Relaxed point defects in BiSm3O6 (Ia-3)

Each is one defect in a periodic cell, named by the atoms that it adds and removes. Nearby atoms may have rearranged, and its site needn't be the most stable one. Unless it was free, the lattice is the bulk crystal's, which may come from another functional.

One O vacancy (Bi8O47Sm24, charge +2), loosely relaxed in r2SCAN:
79
Lattice="0 0 -10.975 0 10.975 0 10.975 0 0" pbc="T T T"
Sm 5.482 2.737 -10.617
Sm 10.954 8.223 -10.64
O 7.097 4.171 -9.794
O 9.322 9.642 -9.777
O 3.824 1.321 -9.655
O 9.773 1.647 -9.653
O 1.67 6.794 -9.749
O 6.701 7.166 -9.658
O 4.315 9.29 -9.716
O 1.336 3.691 -9.532
O 6.793 1.17 -9.355
O 4.158 4.33 -9.353
O 9.697 6.626 -9.381
O 1.301 9.777 -9.364
Sm 5.199 10.791 -8.393
Sm 10.646 0.01 -8.24
Bi 8.227 2.728 -8.243
Bi 2.777 2.848 -8.172
Sm 0.333 5.484 -8.212
Sm 5.823 5.523 -8.242
Bi 2.67 8.203 -8.238
Bi 8.281 8.198 -8.214
O 1.375 1.237 -7.158
O 6.858 9.756 -7.181
O 9.633 4.312 -7.125
O 4.143 6.716 -7.14
O 6.542 3.785 -6.825
O 1.154 7.123 -6.824
O 9.841 9.375 -6.791
O 9.362 1.326 -6.684
O 1.611 4.197 -6.664
O 3.964 9.873 -6.694
O 7.08 6.777 -6.648
Sm 10.958 2.752 -5.82
Sm 5.49 8.263 -5.84
Sm 8.224 5.145 -5.491
Sm 2.748 5.853 -5.476
Sm 8.255 10.636 -5.501
Sm 2.614 0.255 -5.438
Sm 10.94 8.206 -5.133
Sm 5.585 2.846 -5.021
O 7.183 1.351 -4.284
O 3.841 4.186 -4.294
O 9.335 6.766 -4.321
O 1.599 9.644 -4.303
O 9.776 3.845 -4.157
O 4.298 7.156 -4.173
O 6.675 9.37 -4.208
O 4.217 1.155 -4.133
O 1.147 1.621 -4.148
O 1.316 6.659 -3.853
O 6.783 4.307 -3.842
O 9.646 9.775 -3.843
Sm 5.822 0.004 -2.793
Bi 8.221 8.22 -2.764
Bi 8.262 2.737 -2.688
Bi 2.729 2.752 -2.729
Sm 5.125 5.515 -2.739
Sm 10.634 5.48 -2.743
Bi 2.742 8.224 -2.724
Sm 0.309 10.961 -2.719
O 4.16 9.816 -1.665
O 9.668 1.206 -1.608
O 1.355 4.258 -1.636
O 6.794 6.647 -1.634
O 6.642 1.62 -1.316
O 4.296 3.85 -1.317
O 9.785 7.13 -1.341
O 1.18 9.35 -1.302
O 1.644 1.314 -1.177
O 3.841 6.804 -1.187
O 7.128 9.666 -1.226
O 9.405 4.167 -1.138
Sm 5.519 8.223 -0.395
Sm 0.017 2.713 -0.312
Sm 8.219 0.33 -0.007
Sm 2.781 5.15 -0.019
Sm 8.235 5.819 -0.006
Sm 2.723 10.633 -0.008

One O vacancy (Bi8O47Sm24, charge +1, atomic moments summing to 0.5 μB), loosely relaxed in r2SCAN:
79
Lattice="0 0 -10.975 0 10.975 0 10.975 0 0" pbc="T T T"
Sm 2.756 5.142 -10.968
Sm 5.486 2.739 -10.619
Sm 10.965 8.232 -10.633
O 7.111 4.171 -9.79
O 1.678 6.833 -9.756
O 9.329 9.651 -9.787
O 3.875 1.282 -9.742
O 9.789 1.64 -9.658
O 6.684 7.143 -9.656
O 4.328 9.312 -9.688
O 1.209 3.869 -9.642
O 9.683 6.644 -9.374
O 1.308 9.795 -9.355
O 6.807 1.168 -9.348
O 4.153 4.302 -9.342
Sm 5.18 10.857 -8.341
Sm 10.639 0.006 -8.235
Bi 2.778 2.747 -8.178
Bi 8.239 2.733 -8.238
Sm 0.337 5.482 -8.225
Sm 5.816 5.498 -8.238
Bi 2.69 8.221 -8.231
Bi 8.261 8.207 -8.223
O 6.844 9.769 -7.167
O 1.342 1.167 -7.09
O 9.646 4.304 -7.124
O 4.152 6.704 -7.137
O 6.624 3.823 -6.81
O 1.18 7.134 -6.812
O 9.821 9.358 -6.796
O 9.355 1.325 -6.677
O 1.625 4.174 -6.676
O 7.1 6.786 -6.664
O 3.944 9.807 -6.672
Sm 10.973 2.746 -5.821
Sm 5.494 8.248 -5.839
Sm 8.226 5.138 -5.495
Sm 2.745 5.832 -5.49
Sm 8.246 10.634 -5.5
Sm 2.657 0.274 -5.432
Sm 5.536 2.817 -5.079
Sm 10.951 8.212 -5.137
O 7.158 1.347 -4.302
O 3.841 4.178 -4.284
O 9.337 6.78 -4.317
O 1.605 9.652 -4.302
O 9.778 3.842 -4.163
O 4.3 7.141 -4.177
O 6.675 9.36 -4.2
O 1.16 1.628 -4.139
O 4.218 1.16 -4.038
O 6.767 4.298 -3.865
O 1.318 6.659 -3.861
O 9.648 9.783 -3.845
Sm 5.833 0.001 -2.781
Sm 10.632 5.48 -2.751
Bi 8.226 8.223 -2.755
Bi 2.736 2.746 -2.72
Bi 8.247 2.739 -2.71
Sm 5.121 5.503 -2.734
Bi 2.743 8.219 -2.729
Sm 0.316 10.97 -2.718
O 1.352 4.271 -1.67
O 4.168 9.805 -1.662
O 9.653 1.202 -1.63
O 6.795 6.652 -1.634
O 6.649 1.624 -1.319
O 4.298 3.852 -1.307
O 9.791 7.131 -1.335
O 1.179 9.343 -1.31
O 1.638 1.313 -1.165
O 9.379 4.174 -1.162
O 3.837 6.811 -1.188
O 7.131 9.658 -1.208
Sm 5.506 8.222 -0.378
Sm 0.015 2.743 -0.319
Sm 8.228 0.339 -0.006
Sm 8.234 5.823 -0.005
Sm 2.736 10.626 -0.006

One Sm vacancy (Bi8O48Sm23, charge -3), relaxed in r2SCAN:
79
Lattice="0 0 -10.975 0 10.975 0 10.975 0 0" pbc="T T T"
Sm 2.756 5.128 -10.968
Sm 8.233 5.836 -10.954
Sm 2.738 10.638 -10.958
Sm 8.274 0.366 -10.92
Sm 5.503 2.756 -10.616
Sm 10.959 8.294 -10.583
O 9.181 9.524 -9.989
O 3.832 1.338 -9.779
O 9.575 1.932 -9.789
O 7.131 4.162 -9.808
O 1.621 6.75 -9.806
O 6.606 7.048 -9.741
O 4.368 9.363 -9.702
O 1.205 3.835 -9.64
O 6.759 1.138 -9.359
O 4.227 4.367 -9.418
O 1.462 9.647 -9.416
O 9.657 6.674 -9.318
Bi 2.733 8.236 -8.318
Bi 8.266 8.334 -8.266
Sm 5.122 0 -8.236
Bi 8.265 2.641 -8.203
Bi 2.734 2.737 -8.153
Sm 0.348 5.489 -8.234
Sm 5.857 5.487 -8.233
O 9.655 4.301 -7.155
O 1.464 1.326 -7.055
O 4.227 6.608 -7.052
O 6.761 9.839 -7.113
O 4.369 1.612 -6.769
O 1.205 7.146 -6.829
O 6.607 3.928 -6.725
O 1.62 4.227 -6.662
O 7.131 6.813 -6.661
O 9.579 9.049 -6.684
O 3.836 9.638 -6.692
O 9.183 1.451 -6.482
Sm 10.962 2.681 -5.89
Sm 5.504 8.222 -5.854
Sm 2.741 0.337 -5.512
Sm 8.233 5.14 -5.515
Sm 2.755 5.845 -5.502
Sm 8.275 10.609 -5.549
Sm 10.967 8.225 -5.164
Sm 5.511 2.744 -5.125
O 7.092 1.292 -4.272
O 3.871 4.188 -4.316
O 9.34 6.795 -4.285
O 1.659 9.646 -4.3
O 1.164 1.624 -4.169
O 9.821 3.857 -4.186
O 6.682 9.326 -4.172
O 4.315 7.146 -4.148
O 1.315 6.655 -3.863
O 9.689 9.808 -3.852
O 4.142 1.185 -3.83
O 6.829 4.303 -3.819
Bi 2.728 2.745 -2.764
Bi 8.261 2.721 -2.762
Sm 0.357 0 -2.748
Sm 5.848 0 -2.747
Sm 5.151 5.488 -2.747
Sm 10.617 5.487 -2.748
Bi 2.729 8.231 -2.73
Bi 8.258 8.253 -2.731
O 6.829 6.669 -1.674
O 4.143 9.79 -1.666
O 9.692 1.167 -1.639
O 1.314 4.323 -1.631
O 6.681 1.649 -1.323
O 4.317 3.831 -1.347
O 9.821 7.117 -1.31
O 1.162 9.354 -1.326
O 1.659 1.33 -1.197
O 9.34 4.18 -1.211
O 3.87 6.789 -1.178
O 7.094 9.683 -1.222
Sm 5.512 8.23 -0.37
Sm 10.97 2.752 -0.329

One Sm vacancy (Bi8O48Sm23, charge -2, atomic moments summing to 0.9 μB), loosely relaxed in r2SCAN:
79
Lattice="0 0 -10.975 0 10.975 0 10.975 0 0" pbc="T T T"
Sm 8.252 5.832 -10.971
Sm 2.734 10.646 -10.962
Sm 8.248 0.373 -10.921
Sm 5.49 2.774 -10.634
Sm 10.951 8.317 -10.551
O 9.065 9.479 -9.896
O 3.805 1.363 -9.76
O 9.569 1.924 -9.775
O 7.114 4.197 -9.842
O 1.539 6.748 -9.84
O 6.704 7.174 -9.664
O 4.372 9.404 -9.732
O 1.221 3.804 -9.61
O 4.248 4.422 -9.47
O 6.739 1.156 -9.387
O 1.485 9.63 -9.368
O 9.607 6.707 -9.242
Sm 5.127 0.01 -8.256
Bi 2.749 8.211 -8.339
Bi 8.271 2.638 -8.211
Sm 0.35 5.473 -8.219
Sm 5.861 5.471 -8.249
Bi 8.235 8.265 -8.249
Bi 2.757 2.76 -8.134
O 9.644 4.295 -7.162
O 6.789 9.748 -7.203
O 1.506 1.347 -7.08
O 4.282 6.567 -6.998
O 1.237 7.172 -6.862
O 4.399 1.57 -6.738
O 6.582 3.989 -6.698
O 7.204 6.858 -6.732
O 9.55 8.963 -6.72
O 3.837 9.605 -6.713
O 1.592 4.242 -6.639
O 9.177 1.433 -6.51
Sm 10.959 2.67 -5.896
Sm 5.476 8.205 -5.849
Sm 8.267 10.603 -5.567
Sm 2.753 0.33 -5.506
Sm 8.249 5.128 -5.507
Sm 2.764 5.839 -5.491
Sm 0.011 8.203 -5.166
Sm 5.516 2.755 -5.123
O 7.081 1.261 -4.3
O 3.917 4.221 -4.32
O 9.313 6.81 -4.271
O 1.697 9.606 -4.277
O 1.143 1.574 -4.21
O 9.831 3.877 -4.205
O 6.694 9.307 -4.185
O 4.292 7.181 -4.103
O 1.284 6.645 -3.892
O 9.71 9.822 -3.932
O 4.124 1.212 -3.806
O 6.865 4.284 -3.769
Sm 5.841 0.005 -2.764
Bi 8.269 2.706 -2.772
Bi 2.706 2.759 -2.779
Sm 0.353 10.972 -2.755
Sm 5.157 5.486 -2.729
Sm 10.617 5.485 -2.742
Bi 2.71 8.217 -2.708
Bi 8.265 8.264 -2.738
O 6.857 6.696 -1.657
O 4.128 9.771 -1.685
O 9.714 1.128 -1.597
O 1.283 4.331 -1.607
O 4.273 3.802 -1.379
O 6.694 1.668 -1.346
O 9.834 7.111 -1.275
O 1.122 9.399 -1.274
O 1.688 1.356 -1.226
O 9.318 4.162 -1.22
O 7.084 9.709 -1.235
O 3.922 6.774 -1.14
Sm 5.515 8.264 -0.37
Sm 10.968 2.742 -0.324
Sm 2.739 5.141 -0.001

One interstitial O atom (Bi8O49Sm24, charge -2), loosely relaxed in r2SCAN:
81
Lattice="0 0 -10.975 0 10.975 0 10.975 0 0" pbc="T T T"
Sm 8.223 5.816 -10.961
Sm 2.624 10.736 -10.857
Sm 5.508 2.774 -10.658
Sm 10.965 8.221 -10.606
O 4.001 1.336 -9.813
O 1.606 6.779 -9.825
O 9.415 9.743 -9.839
O 1.26 1.256 -9.719
O 7.177 4.136 -9.746
O 6.605 7.079 -9.709
O 4.297 9.404 -9.714
O 9.566 1.782 -9.634
O 1.165 3.996 -9.637
O 6.783 1.152 -9.372
O 4.213 4.341 -9.44
O 9.617 6.697 -9.311
O 1.345 9.559 -9.193
Sm 10.743 0.116 -8.354
Bi 2.548 2.545 -8.43
Bi 2.785 8.153 -8.294
Bi 8.158 2.679 -8.192
Sm 0.321 5.504 -8.199
Sm 5.808 5.48 -8.237
Bi 8.228 8.297 -8.237
Sm 5.153 10.97 -8.231
O 9.604 4.29 -7.141
O 6.79 9.81 -7.082
O 1.344 1.162 -6.98
O 4.258 6.586 -6.997
O 4.356 1.532 -6.766
O 1.232 7.17 -6.837
O 9.774 9.263 -6.85
O 9.416 1.259 -6.679
O 6.591 3.978 -6.721
O 7.198 6.871 -6.696
O 3.838 9.6 -6.686
O 1.537 4.21 -6.631
Sm 0.005 2.745 -5.83
Sm 5.484 8.218 -5.817
Sm 2.782 0.317 -5.471
Sm 8.223 5.157 -5.493
Sm 2.742 5.807 -5.495
Sm 8.263 10.618 -5.511
Sm 5.488 2.739 -5.168
Sm 0.019 8.217 -5.155
O 7.088 1.264 -4.37
O 3.986 4.256 -4.386
O 9.309 6.83 -4.284
O 1.668 9.615 -4.278
O 1.156 1.604 -4.197
O 9.817 3.89 -4.189
O 4.28 7.197 -4.103
O 6.697 9.305 -4.145
O 1.27 6.605 -3.894
O 9.695 9.799 -3.896
O 4.146 1.231 -3.803
O 6.877 4.278 -3.779
Sm 5.824 0.012 -2.756
Bi 2.686 2.782 -2.822
Sm 5.164 5.484 -2.757
Sm 0.373 10.967 -2.754
Bi 8.304 2.737 -2.749
Sm 10.625 5.463 -2.719
Bi 2.74 8.228 -2.677
Bi 8.253 8.248 -2.726
O 6.835 6.69 -1.665
O 4.13 9.769 -1.711
O 9.745 1.132 -1.562
O 1.266 4.294 -1.566
O 1.788 1.341 -1.413
O 6.701 1.662 -1.363
O 4.294 3.835 -1.376
O 9.806 7.076 -1.285
O 9.27 4.125 -1.206
O 3.891 6.786 -1.166
O 1.132 9.414 -1.234
O 7.083 9.688 -1.171
Sm 5.465 8.254 -0.355
Sm 0.121 2.621 -0.237
Sm 8.223 0.369 -0.011
Sm 2.75 5.148 0

One interstitial Sm atom (Bi8O48Sm25, charge +3), loosely relaxed in r2SCAN:
81
Lattice="0 0 -10.975 0 10.975 0 10.975 0 0" pbc="T T T"
Sm 5.505 2.734 -10.645
Sm 10.963 8.241 -10.631
O 7.141 4.165 -9.8
O 1.617 6.797 -9.8
O 3.741 1.33 -9.749
O 10.038 1.55 -9.731
O 6.681 7.12 -9.666
O 4.327 9.311 -9.699
O 9.277 9.633 -9.734
O 1.234 3.735 -9.641
Sm 1.457 1.449 -9.526
O 6.802 1.176 -9.363
O 4.223 4.379 -9.364
O 1.249 10.032 -9.425
O 9.678 6.656 -9.349
Sm 5.882 5.528 -8.256
Sm 5.153 10.932 -8.254
Bi 8.21 2.78 -8.227
Sm 0.334 5.5 -8.242
Bi 2.753 8.203 -8.193
Bi 8.179 8.168 -8.213
Sm 10.403 10.776 -8.088
Bi 3.152 3.149 -7.824
O 1.337 1.228 -7.24
O 4.112 6.674 -7.195
O 9.655 4.289 -7.137
O 6.793 9.768 -7.134
O 6.68 3.778 -6.867
O 4.385 1.61 -6.756
O 1.179 7.135 -6.809
O 9.315 1.275 -6.654
O 7.068 6.772 -6.658
O 9.692 9.225 -6.707
O 3.842 9.649 -6.687
O 1.615 4.219 -6.593
Sm 10.937 2.719 -5.827
Sm 5.485 8.232 -5.822
Sm 2.737 0.328 -5.476
Sm 8.236 5.152 -5.494
Sm 2.723 5.878 -5.444
Sm 8.19 10.592 -5.437
Sm 5.534 2.717 -5.096
Sm 10.971 8.226 -5.106
O 7.127 1.308 -4.299
O 3.784 4.108 -4.301
O 9.335 6.793 -4.326
O 1.632 9.672 -4.318
O 1.179 1.609 -4.177
O 9.773 3.839 -4.186
O 4.322 7.062 -4.201
O 6.651 9.336 -4.183
O 6.776 4.317 -3.911
O 1.312 6.675 -3.854
O 4.169 1.174 -3.84
O 9.662 9.789 -3.803
Bi 2.784 2.748 -2.771
Bi 8.172 2.763 -2.8
Sm 10.596 5.539 -2.789
Bi 2.767 8.173 -2.806
Sm 5.157 5.478 -2.74
Bi 8.227 8.226 -2.749
Sm 0.347 10.957 -2.732
Sm 5.871 10.967 -2.749
O 9.639 1.241 -1.701
O 1.278 4.322 -1.664
O 4.273 9.686 -1.749
O 6.796 6.647 -1.639
O 6.661 1.626 -1.302
O 4.292 3.835 -1.325
O 9.23 4.269 -1.288
O 9.793 7.173 -1.318
O 1.246 9.274 -1.34
O 3.842 6.789 -1.205
O 7.174 9.658 -1.185
O 1.556 1.246 -0.943
Sm 10.779 2.889 -0.578
Sm 5.543 8.185 -0.382
Sm 2.894 10.399 -0.199
Sm 8.246 0.342 -0.017
Sm 2.725 5.146 -0.043
Sm 8.231 5.868 -0.007

One interstitial Sm atom (Bi8O48Sm25, charge +2, atomic moments summing to 0.8 μB), relaxed in r2SCAN:
81
Lattice="0 0 -10.975 0 10.975 0 10.975 0 0" pbc="T T T"
Sm 5.494 2.72 -10.656
Sm 10.962 8.247 -10.642
O 3.836 1.235 -9.857
O 7.128 4.172 -9.811
O 1.615 6.822 -9.808
O 9.276 9.615 -9.76
O 10.092 1.557 -9.698
O 1.119 3.829 -9.74
O 6.678 7.116 -9.677
O 4.313 9.268 -9.688
O 6.827 1.166 -9.366
O 4.213 4.385 -9.443
O 9.669 6.657 -9.363
O 1.281 10.089 -9.419
Sm 1.662 1.656 -9.319
Sm 0.321 5.488 -8.257
Sm 5.877 5.523 -8.269
Sm 5.164 10.92 -8.275
Bi 8.233 2.779 -8.243
Bi 2.737 8.228 -8.194
Bi 8.192 8.171 -8.223
Sm 10.436 10.81 -8.129
Bi 3.414 3.41 -7.564
O 4.104 6.702 -7.215
O 1.24 1.116 -7.145
O 9.645 4.289 -7.135
O 6.796 9.754 -7.142
O 6.707 3.758 -6.875
O 4.39 1.532 -6.766
O 1.167 7.121 -6.803
O 9.274 1.285 -6.668
O 7.063 6.757 -6.669
O 9.694 9.231 -6.728
O 3.845 9.64 -6.685
O 1.536 4.209 -6.589
Sm 10.926 2.697 -5.817
Sm 5.482 8.224 -5.836
Sm 2.724 0.316 -5.487
Sm 8.227 5.138 -5.498
Sm 2.709 5.873 -5.451
Sm 8.188 10.59 -5.457
Sm 5.527 2.705 -5.102
Sm 10.961 8.221 -5.122
O 7.122 1.297 -4.301
O 3.762 4.099 -4.273
O 9.322 6.79 -4.327
O 1.619 9.663 -4.316
O 1.171 1.607 -4.152
O 9.759 3.831 -4.185
O 4.311 7.056 -4.218
O 6.65 9.322 -4.184
O 4.176 1.163 -3.855
O 6.761 4.306 -3.916
O 1.301 6.674 -3.858
O 9.659 9.793 -3.813
Bi 8.176 2.752 -2.788
Sm 5.142 5.475 -2.75
Sm 10.594 5.517 -2.793
Bi 2.758 8.186 -2.803
Bi 8.225 8.224 -2.75
Sm 5.857 10.959 -2.753
Bi 2.785 2.732 -2.747
Sm 0.337 10.956 -2.725
O 9.621 1.215 -1.703
O 1.289 4.307 -1.708
O 6.793 6.647 -1.652
O 4.252 9.689 -1.743
O 1.221 9.271 -1.358
O 6.663 1.614 -1.31
O 4.294 3.838 -1.334
O 9.235 4.248 -1.287
O 9.798 7.162 -1.322
O 3.834 6.79 -1.219
O 7.164 9.655 -1.179
O 1.561 1.277 -0.885
Sm 10.815 2.848 -0.544
Sm 5.522 8.182 -0.385
Sm 2.853 10.432 -0.163
Sm 2.702 5.155 -0.055
Sm 8.253 0.331 -0.018
Sm 8.226 5.854 -0.017

One interstitial Bi atom (Bi9O48Sm24, charge +5), loosely relaxed in r2SCAN:
81
Lattice="0 0 -10.975 0 10.975 0 10.975 0 0" pbc="T T T"
Sm 5.51 2.714 -10.662
Sm 10.973 8.284 -10.629
O 3.796 1.286 -9.795
O 7.146 4.165 -9.816
O 1.61 6.816 -9.816
O 9.988 1.577 -9.697
O 1.189 3.79 -9.684
O 6.681 7.107 -9.708
O 4.36 9.302 -9.707
O 9.291 9.643 -9.725
Bi 1.499 1.489 -9.47
O 6.82 1.16 -9.369
O 4.22 4.355 -9.365
O 9.662 6.662 -9.413
O 1.28 9.984 -9.395
Sm 0.319 5.504 -8.261
Sm 5.878 5.518 -8.263
Bi 8.209 2.779 -8.228
Bi 2.753 8.204 -8.195
Bi 8.177 8.179 -8.224
Sm 5.164 10.928 -8.245
Sm 10.411 10.799 -8.07
Bi 3.16 3.161 -7.82
O 1.286 1.176 -7.191
O 4.128 6.67 -7.177
O 9.642 4.307 -7.127
O 6.791 9.77 -7.062
O 6.675 3.797 -6.851
O 4.357 1.61 -6.764
O 1.163 7.141 -6.809
O 7.079 6.778 -6.689
O 9.684 9.229 -6.683
O 3.85 9.639 -6.67
O 9.302 1.27 -6.62
O 1.615 4.214 -6.619
Sm 10.932 2.731 -5.818
Sm 5.473 8.187 -5.825
Sm 2.718 0.314 -5.47
Sm 8.189 5.15 -5.505
Sm 2.715 5.871 -5.456
Sm 8.2 10.583 -5.45
Sm 5.52 2.709 -5.104
Sm 0.003 8.211 -5.109
O 7.112 1.265 -4.297
O 3.807 4.127 -4.309
O 1.565 9.656 -4.312
O 1.159 1.601 -4.166
O 9.775 3.911 -4.188
O 9.15 6.9 -4.182
O 4.288 7.075 -4.196
O 6.794 9.145 -4.072
O 6.782 4.283 -3.898
O 1.27 6.676 -3.866
O 4.17 1.156 -3.836
O 9.575 9.665 -3.643
Bi 2.779 2.744 -2.774
Bi 8.185 2.751 -2.8
Sm 5.152 5.466 -2.788
Sm 10.59 5.522 -2.776
Bi 2.756 8.173 -2.792
Sm 5.869 10.973 -2.763
Bi 8.237 8.233 -2.74
Sm 0.35 10.97 -2.69
O 6.907 6.789 -1.829
O 9.651 1.25 -1.684
O 1.275 4.355 -1.672
O 4.294 9.681 -1.743
O 9.671 7.33 -1.404
O 6.668 1.559 -1.317
O 4.307 3.842 -1.338
O 9.237 4.288 -1.292
O 1.253 9.291 -1.327
O 7.337 9.572 -1.308
O 3.917 6.787 -1.203
O 1.592 1.282 -1.012
Sm 10.809 2.903 -0.559
Sm 5.53 8.196 -0.391
Sm 2.909 10.419 -0.177
Sm 8.292 0.345 -0.004
Sm 2.735 5.16 -0.046
Sm 8.217 5.866 0

One interstitial Bi atom (Bi9O48Sm24, charge +3), loosely relaxed in r2SCAN:
81
Lattice="0 0 -10.975 0 10.975 0 10.975 0 0" pbc="T T T"
Sm 5.514 2.724 -10.66
Sm 10.961 8.251 -10.635
O 3.823 1.267 -9.829
O 7.135 4.17 -9.802
O 1.622 6.818 -9.798
O 10.038 1.577 -9.693
O 1.153 3.816 -9.7
O 6.679 7.113 -9.671
O 4.333 9.286 -9.691
O 9.29 9.639 -9.74
Bi 1.496 1.486 -9.474
O 6.824 1.179 -9.356
O 4.205 4.366 -9.354
O 9.671 6.665 -9.353
O 1.285 10.031 -9.394
Sm 0.318 5.511 -8.25
Sm 5.881 5.529 -8.256
Sm 5.167 10.922 -8.266
Bi 8.214 2.788 -8.231
Bi 2.75 8.21 -8.189
Bi 8.178 8.171 -8.218
Sm 10.4 10.791 -8.075
Bi 3.147 3.146 -7.837
O 1.268 1.144 -7.164
O 4.111 6.672 -7.193
O 9.663 4.291 -7.126
O 6.795 9.767 -7.131
O 6.679 3.78 -6.869
O 4.366 1.623 -6.779
O 1.178 7.129 -6.805
O 7.07 6.771 -6.664
O 9.684 9.221 -6.707
O 3.853 9.658 -6.686
O 9.288 1.283 -6.647
O 1.629 4.198 -6.612
Sm 10.925 2.709 -5.815
Sm 5.485 8.231 -5.824
Sm 2.73 0.314 -5.468
Sm 8.236 5.15 -5.494
Sm 2.722 5.874 -5.444
Sm 8.186 10.588 -5.432
Sm 5.532 2.717 -5.101
Sm 10.968 8.224 -5.109
O 7.12 1.304 -4.299
O 3.789 4.107 -4.306
O 9.328 6.796 -4.326
O 1.63 9.666 -4.309
O 1.182 1.614 -4.162
O 9.772 3.84 -4.185
O 4.313 7.065 -4.203
O 6.648 9.329 -4.177
O 6.776 4.307 -3.908
O 1.308 6.674 -3.859
O 4.172 1.173 -3.848
O 9.664 9.792 -3.802
Bi 2.788 2.744 -2.764
Bi 8.179 2.757 -2.799
Sm 10.593 5.54 -2.791
Bi 2.762 8.172 -2.801
Sm 5.154 5.478 -2.743
Bi 8.229 8.227 -2.746
Sm 0.345 10.956 -2.723
Sm 5.866 10.966 -2.747
O 4.269 9.681 -1.75
O 9.646 1.235 -1.685
O 1.287 4.329 -1.689
O 6.799 6.646 -1.646
O 6.672 1.624 -1.306
O 4.293 3.845 -1.317
O 9.232 4.263 -1.291
O 9.798 7.174 -1.315
O 1.239 9.29 -1.334
O 3.844 6.789 -1.207
O 7.174 9.661 -1.179
O 1.592 1.284 -0.96
Sm 10.805 2.896 -0.573
Sm 5.543 8.181 -0.385
Sm 2.904 10.404 -0.181
Sm 2.712 5.158 -0.053
Sm 8.256 0.339 -0.019
Sm 8.231 5.863 -0.012

O in place of one Sm atom (Bi8O49Sm23, charge +1), loosely relaxed in r2SCAN:
80
Lattice="0 0 -10.975 0 10.975 0 10.975 0 0" pbc="T T T"
Sm 8.263 0.346 -10.948
Sm 2.687 10.631 -10.93
Sm 5.478 2.735 -10.649
Sm 10.934 8.259 -10.584
O 9.105 9.419 -9.979
O 9.488 2.021 -9.818
O 3.808 1.323 -9.734
O 7.188 4.13 -9.706
O 1.263 3.848 -9.611
O 1.8 6.819 -9.641
O 6.8 7.204 -9.6
O 4.208 9.119 -9.553
O 4.299 4.403 -9.497
O 6.72 1.122 -9.407
O 9.725 6.628 -9.354
O 1.464 9.561 -9.244
Bi 8.155 2.669 -8.3
Bi 2.701 8.214 -8.253
Bi 8.283 8.224 -8.32
Sm 5.141 10.941 -8.255
Sm 0.352 5.418 -8.22
Sm 5.835 5.506 -8.246
Bi 2.835 2.773 -8.14
O 10.096 10.923 -7.458
O 4.031 6.792 -7.304
O 9.611 4.221 -7.182
O 1.539 1.426 -7.082
O 6.781 9.763 -7.127
O 1.259 7.307 -6.906
O 4.433 1.471 -6.755
O 3.634 9.529 -6.818
O 6.5 3.975 -6.746
O 9.943 9.671 -6.713
O 9.521 1.042 -6.622
O 1.564 4.303 -6.594
O 6.998 6.796 -6.606
Sm 0.06 2.733 -5.884
Sm 5.469 8.232 -5.855
Sm 2.705 0.335 -5.509
Sm 8.194 5.116 -5.516
Sm 2.758 5.873 -5.459
Sm 8.105 10.56 -5.384
Sm 5.485 2.741 -5.131
Sm 0.049 8.275 -5.117
O 9.383 6.806 -4.405
O 7.135 1.303 -4.332
O 3.845 4.194 -4.342
O 1.64 9.653 -4.256
O 1.152 1.595 -4.192
O 9.796 3.83 -4.211
O 4.309 7.13 -4.183
O 6.569 9.348 -4.172
O 1.323 6.713 -3.903
O 4.123 1.181 -3.825
O 6.83 4.286 -3.811
O 9.622 9.727 -3.799
Bi 2.711 2.739 -2.769
Sm 5.15 5.465 -2.754
Sm 10.628 5.474 -2.798
Sm 0.34 0.007 -2.723
Sm 5.799 0.018 -2.702
Bi 8.278 2.737 -2.74
Bi 8.219 8.187 -2.72
Bi 2.76 8.254 -2.698
O 9.703 1.168 -1.606
O 1.298 4.35 -1.621
O 6.78 6.606 -1.536
O 4.164 9.806 -1.514
O 4.289 3.813 -1.365
O 6.687 1.63 -1.324
O 9.797 7.124 -1.342
O 1.168 9.347 -1.26
O 1.657 1.312 -1.179
O 9.349 4.192 -1.243
O 3.871 6.811 -1.198
O 7.099 9.634 -1.242
Sm 0.008 2.769 -0.326
Sm 5.519 8.204 -0.334
Sm 2.79 5.143 -0.019
Sm 8.288 5.789 -0.003
